Relaxed point defects in BiSb3Te6 (R-3m)

Each is one defect in a periodic cell, named by the atoms that it adds and removes. Nearby atoms may have rearranged, and its site needn't be the most stable one. Unless it was free, the lattice is the bulk crystal's, which may come from another functional.

One Te vacancy (Bi6Sb18Te35, charge +2), relaxed in r2SCAN+rVV10:
59
Lattice="-4.3144 -2.4909 -10.3679 8.6287 4.9818 -10.3679 0 -14.9454 0" pbc="T T T"
Te 4.311 2.48 -20.73
Bi 4.469 -7.542 -18.84
Sb 4.344 0.079 -18.692
Te 4.309 -2.461 -17.079
Te 4.325 -10.001 -17.024
Te 2.203 -13.642 -16.947
Te 6.523 -8.717 -14.164
Te 2.242 -1.294 -14.165
Te 0.005 -12.383 -14.123
Te 4.288 -12.425 -14.072
Te 2.079 -8.73 -14.104
Te 0.02 -5.025 -14.053
Te 4.311 -4.917 -14.099
Te 6.421 -1.279 -14.124
Sb 6.502 -11.107 -12.474
Sb -0.065 -7.516 -12.463
Bi 0.085 -0.032 -12.478
Sb -2.131 -11.202 -12.391
Bi 4.337 -7.456 -12.398
Sb 2.218 -3.703 -12.359
Sb 4.327 -0.007 -12.429
Sb 2.15 -11.179 -12.337
Sb -2.132 -3.742 -12.347
Sb 6.474 -3.719 -12.332
Te 4.314 -9.973 -10.36
Te -4.281 -9.941 -10.405
Te 6.477 -6.255 -10.406
Te -2.165 -6.207 -10.35
Te -0.008 -2.483 -10.354
Te 4.292 -2.467 -10.418
Te -2.153 -13.703 -10.312
Te 2.139 -13.698 -10.349
Te 0.005 -9.977 -10.348
Te 2.184 -6.214 -10.28
Te 6.473 1.231 -10.296
Sb 4.151 -5.083 -8.516
Sb 6.495 -1.041 -8.513
Sb -2.152 -8.72 -8.36
Sb 6.462 -8.73 -8.36
Sb 2.16 -1.262 -8.358
Sb 0.052 -12.452 -8.331
Bi 4.279 -12.42 -8.275
Sb 2.113 -8.795 -8.31
Bi -0.066 -4.97 -8.276
Sb -2.158 -1.284 -8.318
Te 4.29 -7.469 -6.705
Te 4.346 -0.058 -6.656
Te 0.031 -0.012 -6.652
Te -2.117 -11.187 -6.64
Te -0.024 -7.551 -6.591
Te 2.213 -3.73 -6.638
Te 2.099 -11.186 -6.536
Te -2.215 -3.691 -6.538
Te 2.176 -6.28 -3.792
Te 0.021 -2.421 -3.772
Te 2.121 1.198 -3.757
Te -0.014 -9.968 -3.688
Bi 0.015 -4.96 -2.061
Sb 0.022 -12.453 -2.043

One Te vacancy (Bi6Sb18Te35, charge -2), relaxed in r2SCAN+rVV10:
59
Lattice="-4.3144 -2.4909 -10.3679 8.6287 4.9818 -10.3679 0 -14.9454 0" pbc="T T T"
Sb 4.334 0.017 -18.77
Bi 3.383 -6.903 -18.371
Te 4.368 -2.49 -17.053
Te 4.269 -9.915 -17.013
Te 2.225 1.268 -16.988
Te 6.523 -8.75 -14.179
Te 0.023 -12.418 -14.129
Te 4.31 -12.448 -14.087
Te 2.1 -8.74 -14.117
Te 0.025 -4.988 -14.066
Te 4.299 -4.927 -14.107
Te 2.202 -1.278 -14.089
Te 6.428 -1.263 -14.137
Sb -2.102 -11.211 -12.453
Sb 2.194 -11.197 -12.359
Bi 4.377 -7.472 -12.397
Sb -2.13 -3.758 -12.378
Sb 6.471 -3.727 -12.418
Sb 4.327 -0.013 -12.377
Bi -0.066 -14.904 -12.305
Sb 0.089 -7.429 -12.323
Sb 2.211 -3.685 -12.317
Sb 6.49 3.662 -12.333
Te -2.226 -13.659 -10.393
Te -0.01 -9.995 -10.392
Te 4.33 -9.984 -10.375
Te 2.152 -6.255 -10.408
Te -2.144 -6.194 -10.388
Te 6.537 -6.218 -10.404
Te -0.003 -2.49 -10.355
Te 4.35 -2.494 -10.393
Te 2.157 1.241 -10.36
Te 6.499 1.268 -10.428
Sb -2.232 -16.115 -8.355
Sb -0.127 -12.471 -8.398
Sb 2.14 -8.767 -8.403
Sb -2.128 -8.779 -8.316
Sb 6.53 -8.713 -8.321
Sb 4.548 -5.051 -8.336
Bi 0.063 -4.979 -8.318
Sb 6.664 -1.394 -8.322
Sb 2.219 -1.3 -8.325
Bi 4.319 2.429 -8.315
Te 0 -14.94 -6.679
Te -2.232 -11.186 -6.674
Te 2.082 -11.206 -6.67
Te 4.337 -7.475 -6.711
Te -2.199 -3.685 -6.658
Te 0.045 -7.542 -6.621
Te 2.314 -3.748 -6.611
Te 4.374 -0.123 -6.616
Te -0.001 -9.974 -3.766
Te 2.222 -6.267 -3.797
Te 0.005 -2.422 -3.777
Te 2.133 1.216 -3.793
Sb 0.032 -12.484 -2.136
Bi 0.058 -4.985 -2.062
Te 0.011 -14.93 -0.018
Te 0.019 -7.494 -0.025

One Te vacancy (Bi6Sb18Te35, charge -1, atomic moments summing to 0.5 μB), relaxed in r2SCAN+rVV10:
59
Lattice="-4.3144 -2.4909 -10.3679 8.6287 4.9818 -10.3679 0 -14.9454 0" pbc="T T T"
Sb 4.315 0.037 -18.769
Bi 3.887 -7.171 -18.598
Te 4.33 -2.487 -17.075
Te 2.217 -13.661 -16.975
Te 4.27 -9.897 -17.027
Te 6.51 -8.761 -14.16
Te 0.02 -12.409 -14.127
Te 4.294 -12.441 -14.064
Te 2.085 -8.735 -14.095
Te 4.285 -4.919 -14.107
Te 2.191 -1.271 -14.096
Te 6.423 -1.261 -14.148
Te 0.033 -4.99 -14.038
Sb -2.111 -11.201 -12.441
Bi 4.344 -7.477 -12.417
Sb -2.134 -3.739 -12.358
Sb 6.477 -3.723 -12.41
Sb 4.318 -0.008 -12.406
Bi -0.058 -14.907 -12.322
Sb 2.164 -11.195 -12.335
Sb 0.068 -7.428 -12.323
Sb 2.214 -3.683 -12.319
Sb 6.486 3.675 -12.32
Te -2.237 -13.652 -10.371
Te 2.148 -13.702 -10.356
Te -0.015 -9.986 -10.376
Te 4.323 -9.978 -10.363
Te -2.157 -6.2 -10.367
Te 2.178 -6.231 -10.353
Te 6.504 -6.236 -10.414
Te 4.359 -2.493 -10.384
Te 6.496 1.215 -10.377
Te -0.009 -2.482 -10.345
Sb -2.206 -16.129 -8.361
Sb -0.085 -12.474 -8.405
Sb 2.123 -8.774 -8.37
Sb 4.475 -5.03 -8.407
Sb -2.146 -8.734 -8.325
Sb 6.484 -8.717 -8.33
Bi 0.023 -4.963 -8.303
Sb 6.633 -1.427 -8.337
Sb 2.214 -1.298 -8.322
Bi 4.321 2.442 -8.314
Te -2.222 -11.181 -6.661
Te 4.325 -7.455 -6.717
Te 0.012 0.002 -6.677
Te 2.079 -11.213 -6.641
Te 0.018 -7.535 -6.603
Te -2.218 -3.673 -6.632
Te 2.301 -3.743 -6.628
Te 4.4 -0.123 -6.646
Te -0.011 -9.976 -3.754
Te 2.224 -6.254 -3.783
Te 0.001 -2.411 -3.774
Te 2.129 1.2 -3.786
Sb 0.018 -12.487 -2.12
Bi 0.041 -4.948 -2.087
Te 0.005 -14.933 -0.015
Te 0.035 -7.455 -0.049

One Te vacancy (Bi6Sb18Te35, charge -3, atomic moments summing to 0.6 μB), relaxed in r2SCAN+rVV10:
59
Lattice="-4.3144 -2.4909 -10.3679 8.6287 4.9818 -10.3679 0 -14.9454 0" pbc="T T T"
Sb 4.338 -0.06 -18.824
Te 4.322 -9.916 -17.11
Te 4.374 -2.511 -17.072
Te 2.256 1.232 -17.048
Bi 2.194 -6.266 -16.608
Te 0.141 -5.065 -14.31
Te 0.043 -12.43 -14.158
Te 2.192 -8.775 -14.181
Te 2.242 -1.289 -14.154
Te 6.56 -8.743 -14.148
Te 4.395 -4.938 -14.149
Te 6.484 -1.315 -14.146
Te 4.354 2.435 -14.115
Sb 0.133 -7.472 -12.462
Sb -2.152 -3.753 -12.492
Bi -0.058 -14.896 -12.364
Sb -2.119 -11.207 -12.358
Sb 2.227 -11.239 -12.437
Sb 2.251 -3.72 -12.433
Sb 6.567 -3.743 -12.359
Sb 4.34 -0.052 -12.414
Sb 6.53 3.676 -12.392
Bi 4.472 -7.431 -12.343
Te -2.103 -6.226 -10.452
Te 2.187 -6.238 -10.452
Te -2.168 -13.672 -10.411
Te -4.257 -10.043 -10.412
Te 0.049 -9.96 -10.432
Te 4.361 -9.997 -10.442
Te 6.574 -6.201 -10.387
Te 0.034 -2.503 -10.415
Te 4.336 -2.524 -10.395
Te 2.203 1.225 -10.429
Te 6.516 1.231 -10.435
Sb 2.187 -8.734 -8.454
Sb 2.135 -1.272 -8.47
Sb -0.108 -12.426 -8.38
Sb -2.138 -8.84 -8.391
Bi 0.03 -5.01 -8.415
Bi 4.343 2.484 -8.409
Sb -2.228 -16.163 -8.343
Sb 6.615 -8.695 -8.349
Sb 4.45 -4.948 -8.166
Sb 6.455 -1.394 -8.172
Te -2.204 -11.232 -6.768
Te 0.008 -14.921 -6.717
Te 2.142 -11.176 -6.707
Te 0.048 -7.551 -6.708
Te 4.375 -7.503 -6.7
Te -2.177 -3.735 -6.689
Te 4.331 -0.058 -6.664
Te 2.208 -3.718 -6.64
Te 2.118 -13.717 -3.789
Te 2.253 -6.286 -3.794
Te 0.034 -2.459 -3.793
Te 0.04 -9.962 -3.71
Sb 0 -12.443 -2.017
Bi 0.084 -5.112 -1.994
Te 0.06 -0.024 -0.071

One Bi vacancy (Bi5Sb18Te36, charge -3), relaxed in r2SCAN+rVV10:
59
Lattice="-4.3144 -2.4909 -10.3679 8.6287 4.9818 -10.3679 0 -14.9454 0" pbc="T T T"
Bi 4.307 -7.487 -18.711
Sb 4.197 0.04 -18.698
Te 2.106 1.212 -17.093
Te 4.329 -10.029 -17.011
Te 2.089 -6.214 -17.004
Te 4.284 -2.454 -17.032
Te 0.016 -12.405 -14.11
Te 2.116 -8.763 -14.123
Te 6.523 -8.749 -14.118
Te -0.01 -4.998 -14.097
Te 4.31 -4.936 -14.115
Te 2.209 -1.258 -14.111
Te 6.415 -1.257 -14.125
Te 4.321 2.493 -14.054
Sb -2.147 -11.168 -12.377
Sb 2.17 -11.21 -12.362
Sb -0.021 -7.46 -12.393
Sb 6.473 -3.762 -12.394
Sb -2.132 -3.699 -12.401
Sb 2.196 -3.746 -12.382
Sb 4.323 0.011 -12.365
Bi 4.33 -7.584 -12.315
Bi 0.12 0.069 -12.295
Sb 6.477 3.735 -12.344
Te -2.165 -13.693 -10.387
Te -0.009 -9.964 -10.369
Te 4.331 -10.03 -10.371
Te -2.144 -6.227 -10.396
Te 2.155 -6.222 -10.387
Te 6.478 -6.217 -10.395
Te 0.002 -2.505 -10.387
Te 4.31 -2.501 -10.369
Te 2.235 1.288 -10.359
Te 6.425 1.287 -10.373
Sb -2.203 -8.718 -8.382
Sb 4.29 -5.029 -8.381
Sb -2.156 -1.248 -8.404
Sb 0.092 -12.403 -8.304
Sb 2.136 -8.847 -8.312
Sb 6.449 -8.845 -8.328
Bi -0.016 -4.985 -8.342
Sb 2.245 -1.2 -8.311
Sb 6.346 -1.206 -8.305
Te 2.193 -11.244 -6.713
Te 4.327 -7.52 -6.66
Te 0.034 0.017 -6.678
Te 4.296 0.047 -6.717
Te -2.124 -11.168 -6.622
Te -0.016 -7.544 -6.636
Te -2.204 -3.692 -6.643
Te 2.207 -3.73 -6.624
Te 0.001 -2.431 -3.753
Te 2.137 1.233 -3.762
Te -0.02 -9.964 -3.726
Te 2.196 -6.252 -3.749
Sb 0.046 -12.454 -2.03
Bi -0.085 -4.914 -1.948
Te 0.004 -7.477 -0.02
Te 0.013 0.007 -0.014

One Sb vacancy (Bi6Sb17Te36, charge -3), relaxed in r2SCAN+rVV10:
59
Lattice="-4.3144 -2.4909 -10.3679 8.6287 4.9818 -10.3679 0 -14.9454 0" pbc="T T T"
Te 4.312 2.49 -20.72
Bi 4.304 -7.475 -18.697
Sb 4.276 0.029 -18.712
Te 4.32 -2.508 -17.051
Te 4.293 -10.019 -16.998
Te 2.07 -6.219 -17.009
Te 2.216 1.266 -16.967
Te 2.229 -1.303 -14.153
Te 0.03 -12.41 -14.111
Te 2.093 -8.759 -14.085
Te 6.52 -8.706 -14.133
Te 4.319 -4.897 -14.1
Te 6.423 -1.288 -14.125
Te 4.316 -12.429 -14.039
Te -0.039 -4.997 -14.035
Bi 4.332 -7.369 -12.451
Sb 2.263 -3.768 -12.452
Sb 4.423 -0.036 -12.485
Sb -2.202 -11.261 -12.438
Sb 2.158 -11.19 -12.355
Sb -2.152 -3.733 -12.357
Bi 0.057 -0.01 -12.375
Sb 6.513 -11.145 -12.332
Sb -0.021 -7.493 -12.321
Te -2.143 -13.691 -10.38
Te 4.309 -9.957 -10.358
Te -2.174 -6.227 -10.368
Te 2.135 -6.239 -10.367
Te 4.333 -2.523 -10.357
Te 2.161 1.242 -10.352
Te 6.484 1.249 -10.375
Te 0.004 -9.968 -10.347
Te 6.455 -6.214 -10.338
Te -0.009 -2.498 -10.347
Te 8.606 -2.512 -10.342
Sb -2.262 -8.788 -8.458
Sb 6.45 -8.621 -8.456
Sb 2.247 -1.33 -8.473
Sb 0.009 -12.486 -8.353
Sb 4.312 -4.981 -8.41
Sb -2.134 -1.269 -8.354
Sb 6.458 -1.278 -8.381
Bi 4.322 -12.43 -8.32
Sb 2.094 -8.733 -8.338
Bi -0.029 -5.026 -8.31
Te 4.326 -7.474 -6.686
Te 0.01 0.007 -6.677
Te -2.114 -11.163 -6.619
Te 2.13 -11.192 -6.599
Te -0.001 -7.539 -6.579
Te -2.197 -3.667 -6.602
Te 2.204 -3.706 -6.638
Te 4.319 -0.085 -6.64
Te 2.196 -6.272 -3.759
Te 0.006 -2.406 -3.734
Te 2.13 1.215 -3.743
Te -0.031 -9.925 -3.608
Sb 0.042 -12.359 -2.08
Bi -0.07 -5.027 -2.108

One interstitial Te atom (Bi6Sb18Te37, charge -2), relaxed in r2SCAN+rVV10:
61
Lattice="-4.3144 -2.4909 -10.3679 8.6287 4.9818 -10.3679 0 -14.9454 0" pbc="T T T"
Te 4.232 2.418 -20.264
Bi 4.258 -7.557 -18.709
Sb 4.156 -0.118 -18.705
Te 2.058 -6.312 -17.034
Te 2.003 1.104 -16.977
Te 4.367 -10.043 -16.867
Te 4.178 -2.64 -16.934
Te 4.224 1.976 -14.859
Te 6.666 -8.421 -14.654
Te 2.012 -8.785 -14.182
Te 0.117 -5.027 -14.18
Te 2.142 -1.434 -14.194
Te -0.013 -12.373 -14.138
Te 4.343 -5.044 -14.138
Te 6.361 -1.396 -14.131
Te 4.817 -11.383 -12.676
Sb -2.132 -3.693 -12.66
Sb 4.226 -0.062 -12.745
Bi 4.368 -7.608 -12.563
Bi 0.014 -14.931 -12.437
Sb -0.018 -7.428 -12.436
Sb -2.183 -11.155 -12.335
Sb 1.919 -11.107 -12.286
Sb 2.187 -3.826 -12.331
Sb 6.439 -3.819 -12.31
Te -2.195 -13.741 -10.462
Te 2.239 -6.35 -10.54
Te -2.229 -6.121 -10.517
Te -0.042 -2.535 -10.482
Te 2.075 -13.69 -10.437
Te 6.529 -6.389 -10.438
Te 4.304 -2.506 -10.438
Te 8.587 -2.506 -10.407
Te -0.133 -9.858 -10.284
Te 6.439 1.209 -10.23
Te 4.192 -9.853 -10.006
Sb -0.09 -12.461 -8.492
Bi 0.025 -5.015 -8.467
Sb 4.369 -5.039 -8.48
Bi 4.152 -12.508 -8.396
Sb -2.21 -8.668 -8.402
Sb 2.122 -1.288 -8.436
Sb 6.457 -1.229 -8.395
Sb -2.178 -1.339 -8.291
Sb 6.398 -8.791 -8.203
Sb 2.064 -8.693 -8.215
Te 2.257 -3.753 -6.77
Te -2.176 -11.078 -6.711
Te -2.029 -3.802 -6.701
Te 4.26 -0.162 -6.667
Te 0.089 0.022 -6.699
Te 1.969 -11.164 -6.617
Te -0.179 -7.453 -6.58
Te 4.174 -7.411 -6.575
Te 0.198 -2.594 -4.086
Te 2.306 1.278 -4.069
Te 0.032 -9.828 -3.755
Te 2.115 -6.222 -3.756
Sb -0.908 -15.447 -2.414
Sb 0.129 -12.442 -2.421
Bi -0.04 -4.966 -2.031

One interstitial Te atom (Bi6Sb18Te37, charge -1, atomic moments summing to 0.6 μB), relaxed in r2SCAN+rVV10:
61
Lattice="-4.3144 -2.4909 -10.3679 8.6287 4.9818 -10.3679 0 -14.9454 0" pbc="T T T"
Te 4.218 -12.496 -20.432
Bi 4.234 -7.543 -18.757
Sb 4.225 -0.008 -18.699
Te 2.075 -6.277 -17.037
Te 4.262 -2.611 -17.038
Te 4.379 -9.994 -16.906
Te 2.089 1.151 -16.899
Te 6.574 -8.135 -14.729
Te 3.995 2.152 -14.578
Te 2.034 -8.772 -14.299
Te -0.176 -12.451 -14.222
Te 6.331 -1.366 -14.163
Te 4.28 -5.108 -14.059
Te 0.044 -5.034 -14.105
Te 2.179 -1.451 -14.134
Sb 2.053 -11.291 -12.762
Te 5.267 -11.142 -12.451
Bi 4.392 -7.791 -12.548
Sb -2.039 -3.801 -12.538
Sb 4.238 -0.116 -12.506
Sb -0.011 -7.522 -12.362
Bi 0.015 -0.035 -12.426
Sb -2.166 -11.146 -12.333
Sb 2.191 -3.849 -12.31
Sb 6.392 -3.798 -12.344
Te -2.206 -13.753 -10.47
Te 2.136 -13.702 -10.462
Te 0.06 -9.976 -10.47
Te 6.468 -6.369 -10.46
Te -2.211 -6.173 -10.503
Te -0.07 -2.543 -10.458
Te 2.178 -6.357 -10.423
Te 4.285 -2.522 -10.433
Te 8.583 -2.491 -10.427
Te 6.408 1.195 -10.256
Te 4.141 -9.831 -9.863
Sb -0.031 -12.474 -8.466
Sb -2.208 -8.638 -8.474
Bi -0.011 -5.047 -8.413
Sb 4.339 -5.038 -8.421
Sb -2.295 -1.346 -8.356
Sb 2.142 -1.26 -8.407
Sb 6.451 -1.187 -8.432
Bi 4.184 -12.515 -8.342
Sb 6.423 -8.784 -8.209
Sb 2.069 -8.695 -8.18
Te -2.131 -11.057 -6.861
Te 2.252 -3.782 -6.76
Te 0.066 0.034 -6.734
Te 1.954 -11.22 -6.593
Te 4.223 -7.433 -6.557
Te -2.179 -3.756 -6.637
Te 4.279 -0.172 -6.626
Te -0.243 -7.455 -6.534
Te 0.294 -2.755 -4.198
Te 2.193 1.25 -3.901
Te -0.007 -9.863 -3.711
Te 2.112 -6.248 -3.724
Sb -0.887 -15.357 -2.977
Sb 0.068 -12.312 -2.173
Bi -0.094 -4.993 -2.066

One interstitial Bi atom (Bi7Sb18Te36, charge +5), loosely relaxed in r2SCAN+rVV10:
61
Lattice="-4.3144 -2.4909 -10.3679 8.6287 4.9818 -10.3679 0 -14.9454 0" pbc="T T T"
Te 4.307 -4.993 -20.723
Bi 4.255 -7.479 -18.675
Sb 4.321 -0.012 -18.711
Te 4.437 -2.558 -17.098
Te 2.261 -13.512 -16.999
Te 4.269 -10.03 -17.012
Te 2.101 -6.164 -16.988
Te 0.936 -2.207 -16.493
Te 0.008 -12.388 -14.158
Te 2.084 -8.759 -14.209
Te 6.493 -8.732 -14.151
Te 4.315 -4.901 -14.179
Te 6.418 -1.262 -14.17
Te 2.28 -1.223 -14.115
Te 4.335 2.481 -14.104
Te -0.023 -4.977 -14.029
Sb -2.107 -11.197 -12.491
Sb 6.447 -11.191 -12.462
Sb 0.016 -7.501 -12.457
Bi 4.262 -7.427 -12.525
Sb 2.169 -11.18 -12.427
Sb 2.207 -3.731 -12.426
Sb 6.467 -3.703 -12.426
Bi 0.086 -14.786 -12.285
Sb -2.216 -3.972 -12.259
Sb 4.489 0.067 -12.318
Te 6.49 1.243 -10.453
Te -2.202 -13.68 -10.403
Te 2.201 -13.661 -10.376
Te 0.027 -9.987 -10.424
Te 4.31 -9.961 -10.385
Te 8.485 -10.042 -10.409
Te -2.178 -6.309 -10.353
Te 2.137 -6.208 -10.389
Te 6.364 -6.16 -10.406
Te -0.01 -2.496 -10.355
Te 4.298 -2.458 -10.359
Sb -2.454 -16.306 -8.551
Sb 2.159 -8.601 -8.57
Sb 1.955 -1.386 -8.602
Sb -0.12 -12.441 -8.541
Sb 6.625 -1.34 -8.466
Bi 4.495 -12.265 -8.409
Sb 6.43 -8.627 -8.353
Sb -2.082 -8.812 -8.331
Bi -0.056 -5.06 -8.309
Sb 4.251 -4.893 -8.271
Te -0.346 -15.082 -6.891
Te 2.127 -11.155 -6.712
Te 4.274 -7.432 -6.708
Te -2.279 -3.724 -6.676
Te -2.116 -11.221 -6.639
Te 0.036 -7.573 -6.633
Te 2.137 -3.674 -6.641
Bi 2.387 0.864 -6.116
Te 2.226 -6.26 -3.855
Te -0.049 -9.974 -3.69
Te 0.033 -2.434 -3.74
Te 2.049 -13.754 -3.337
Bi 0.039 -5.066 -2.129
Sb -0.279 -12.347 -1.878

One interstitial Bi atom (Bi7Sb18Te36, charge +3), relaxed in r2SCAN+rVV10:
61
Lattice="-4.3144 -2.4909 -10.3679 8.6287 4.9818 -10.3679 0 -14.9454 0" pbc="T T T"
Sb 4.438 -0.068 -18.813
Bi 4.243 -7.447 -18.586
Te 2.294 1.324 -17.163
Te 4.328 -2.5 -17.071
Te 4.288 -10.02 -16.95
Te 2.071 -6.162 -16.926
Bi 0.006 0.003 -15.555
Te 2.131 -8.761 -14.17
Te 6.536 -8.721 -14.156
Te 4.301 -4.873 -14.176
Te 6.416 -1.251 -14.171
Te 4.313 2.491 -14.071
Te 0.008 -4.998 -14.041
Te -0.069 -12.367 -13.906
Te 2.2 -1.348 -13.91
Bi 4.332 -7.399 -12.52
Sb 0.053 -7.525 -12.443
Sb 6.452 -3.665 -12.44
Sb 6.525 3.768 -12.443
Sb 2.237 -11.157 -12.331
Sb -2.226 -11.146 -12.277
Sb -2.16 -3.871 -12.301
Sb 2.176 -3.821 -12.275
Sb 4.397 0.045 -12.332
Bi -0.095 -14.998 -12.034
Te 6.567 1.214 -10.45
Te 2.158 -13.697 -10.371
Te 0.006 -9.973 -10.372
Te 4.339 -9.865 -10.448
Te -2.115 -6.294 -10.371
Te 2.157 -6.226 -10.371
Te 6.431 -6.158 -10.368
Te 4.31 -2.479 -10.369
Te -2.252 -13.667 -10.29
Te -0.023 -2.587 -10.291
Bi 4.41 2.546 -8.706
Sb 2.139 -8.633 -8.464
Sb 6.538 -1.307 -8.463
Sb -0.081 -12.495 -8.408
Sb 6.474 -8.576 -8.441
Sb 2.079 -1.294 -8.412
Sb -2.137 -8.787 -8.301
Sb 4.263 -4.927 -8.297
Sb -2.21 -1.275 -8.297
Bi -0.014 -5.053 -8.22
Te 2.117 -11.105 -6.829
Te 4.385 -0.084 -6.833
Te 0.003 -14.942 -6.672
Te 4.309 -7.453 -6.699
Te -2.101 -11.201 -6.568
Te 0.014 -7.58 -6.564
Te -2.219 -3.731 -6.585
Te 2.187 -3.69 -6.569
Te 2.244 -6.29 -3.814
Te 0.028 -2.43 -3.79
Te -0.013 -9.953 -3.669
Te 2.023 -13.773 -3.578
Bi 0.072 -5.003 -2.155
Sb -0.121 -12.386 -1.927
Te 0.001 -14.944 -0.003
Te 0 -7.47 -0.004

One interstitial Bi atom (Bi7Sb18Te36, charge +2, atomic moments summing to 0.6 μB), relaxed in r2SCAN+rVV10:
61
Lattice="-4.3144 -2.4909 -10.3679 8.6287 4.9818 -10.3679 0 -14.9454 0" pbc="T T T"
Sb 4.454 -0.038 -18.798
Bi 4.255 -7.43 -18.601
Te 2.313 1.336 -17.199
Te 4.334 -2.495 -17.073
Te 4.292 -10.009 -16.951
Te 2.074 -6.171 -16.931
Te 2.136 -8.753 -14.166
Te 6.523 -8.724 -14.155
Te 4.307 -4.879 -14.175
Te 6.423 -1.252 -14.164
Te 4.317 2.493 -14.073
Te 0.001 -5.001 -14.036
Te -0.056 -12.338 -13.924
Te 2.231 -1.35 -13.926
Bi 4.311 -7.399 -12.503
Sb 0.026 -7.512 -12.419
Sb 6.449 -3.696 -12.416
Sb 6.527 3.767 -12.442
Sb -2.217 -11.154 -12.285
Sb 2.245 -11.148 -12.329
Sb -2.192 -3.872 -12.313
Sb 2.175 -3.812 -12.283
Sb 4.408 0.046 -12.328
Bi -0.091 -14.995 -12.084
Te 2.157 -13.697 -10.371
Te 0.009 -9.978 -10.371
Te 4.347 -9.875 -10.432
Te -2.101 -6.32 -10.374
Te 2.158 -6.225 -10.371
Te 6.417 -6.13 -10.367
Te 4.307 -2.473 -10.368
Te 6.565 1.225 -10.432
Te -2.248 -13.678 -10.307
Te -0.032 -2.577 -10.307
Bi 4.407 2.542 -8.657
Sb 2.141 -8.638 -8.457
Sb 6.534 -1.299 -8.455
Sb -0.092 -12.498 -8.411
Sb 6.506 -8.578 -8.429
Sb 2.071 -1.302 -8.413
Sb -2.212 -16.218 -8.298
Sb -2.133 -8.756 -8.325
Sb 4.291 -4.94 -8.321
Bi 0.005 -5.053 -8.235
Te 2.087 -11.101 -6.815
Te 4.372 -0.115 -6.816
Te 4.316 -7.451 -6.704
Te -0.001 0.001 -6.667
Te -2.107 -11.2 -6.575
Te 0.008 -7.572 -6.565
Te -2.207 -3.727 -6.585
Te 2.182 -3.697 -6.575
Bi 4.317 2.492 -5.186
Te 2.243 -6.282 -3.809
Te 0.022 -2.443 -3.79
Te -0.018 -9.957 -3.667
Te 2.001 -13.788 -3.543
Bi 0.061 -5.022 -2.14
Sb -0.139 -12.414 -1.942
Te 0.001 -14.943 -0.003
Te 0.001 -7.47 -0.003

One interstitial Sb atom (Bi6Sb19Te36, charge +5), loosely relaxed in r2SCAN+rVV10:
61
Lattice="-4.3144 -2.4909 -10.3679 8.6287 4.9818 -10.3679 0 -14.9454 0" pbc="T T T"
Bi 4.282 -7.522 -18.639
Sb 4.32 -0.064 -18.645
Te 4.3 -10.063 -16.982
Te 2.124 -6.167 -16.972
Te 4.335 -2.561 -17.044
Te 2.222 1.278 -16.961
Te 0.052 -12.4 -14.175
Te 2.107 -8.746 -14.186
Te 4.327 -4.913 -14.17
Te 6.424 -1.277 -14.185
Te 2.226 -1.23 -14.181
Te 4.318 2.494 -14.121
Te 6.531 -8.724 -14.038
Te -0.045 -4.963 -14.015
Sb -2.049 -11.214 -12.491
Bi 4.257 -7.41 -12.456
Sb 2.204 -3.639 -12.495
Sb 2.185 -11.155 -12.424
Sb 0.036 -7.461 -12.44
Sb 6.496 -3.709 -12.436
Sb 4.367 -0.005 -12.432
Sb 6.422 3.708 -12.44
Bi 0.201 0.117 -12.306
Sb -2.188 -4.036 -12.118
Te -2.156 -13.694 -10.354
Te -4.258 -10.03 -10.366
Te 0.013 -9.942 -10.38
Te 4.317 -9.916 -10.369
Te 2.129 -6.143 -10.368
Te 0.002 -2.492 -10.355
Te 4.337 -2.488 -10.379
Te 6.514 1.22 -10.372
Te 2.22 1.282 -10.376
Te -2.159 -6.363 -10.323
Te 6.351 -6.164 -10.319
Te 8.532 4.927 -10.288
Sb -0.1 -12.4 -8.581
Sb 2.16 -8.49 -8.597
Sb 2.15 -1.357 -8.584
Sb 6.671 -1.36 -8.594
Sb -2.395 -1.384 -8.537
Bi 4.477 2.583 -8.484
Sb 6.421 -8.688 -8.276
Bi -0.06 -4.984 -8.27
Sb -2.096 -8.813 -8.22
Sb 4.264 -4.879 -8.22
Te -0.083 -0.047 -6.808
Te 2.124 -11.024 -6.743
Te 4.265 -7.42 -6.682
Te 4.457 -0.121 -6.743
Te -2.079 -11.251 -6.61
Te 0.037 -7.536 -6.609
Te -2.248 -3.695 -6.612
Te 2.159 -3.645 -6.614
Sb 2.189 -13.679 -5.834
Te 2.227 -6.253 -3.802
Te 0.024 -2.438 -3.672
Te -0.007 -10.007 -3.642
Te 2.04 -13.765 -3.172
Bi 0.029 -5.065 -2.089
Sb -0.276 -12.326 -1.75
